Relaxed structures from a DFT study of gaseous NiMe2; name: dimethylnickel

They can include metastable forms and fragments. An ion may have rearranged or come apart. Learned potentials proposed many of the starting structures.

The neutral form of NiMe2 (2 C, 6 H and 1 Ni atoms, triplet), relaxed in ωB97X-D3(BJ):
9
pbc="F F F"
Ni -0.376 0.26 0.5
C -0.64 -1.667 0.398
H -1.34 -1.99 1.18
H 0.305 -2.199 0.544
H -1.056 -1.953 -0.572
C 0.63 1.674 -0.385
H 0.349 1.752 -1.439
H 1.706 1.485 -0.323
H 0.422 2.638 0.098

The cation of NiMe2 (2 C, 6 H and 1 Ni atoms, charge +1, doublet), relaxed in ωB97X-D3(BJ):
9
pbc="F F F"
Ni 0.612 0.847 0.831
C 0.884 0.207 -0.924
H 0.017 0.278 -1.574
H 1.647 0.96 -1.18
H 1.296 -0.799 -0.882
C -0.92 -0.256 0.876
H -1.071 -0.161 1.963
H -1.719 0.213 0.306
H -0.746 -1.287 0.583

The anion of NiMe2 (2 C, 6 H and 1 Ni atoms, charge -1, doublet), relaxed in ωB97X-D3(BJ):
9
pbc="F F F"
Ni -0.001 0 -0.001
C -1.353 0.832 1.197
H -2.167 1.32 0.635
H -0.927 1.608 1.856
H -1.832 0.094 1.863
C 1.353 -0.832 -1.197
H 0.926 -1.602 -1.862
H 1.839 -0.092 -1.856
H 2.162 -1.327 -0.634
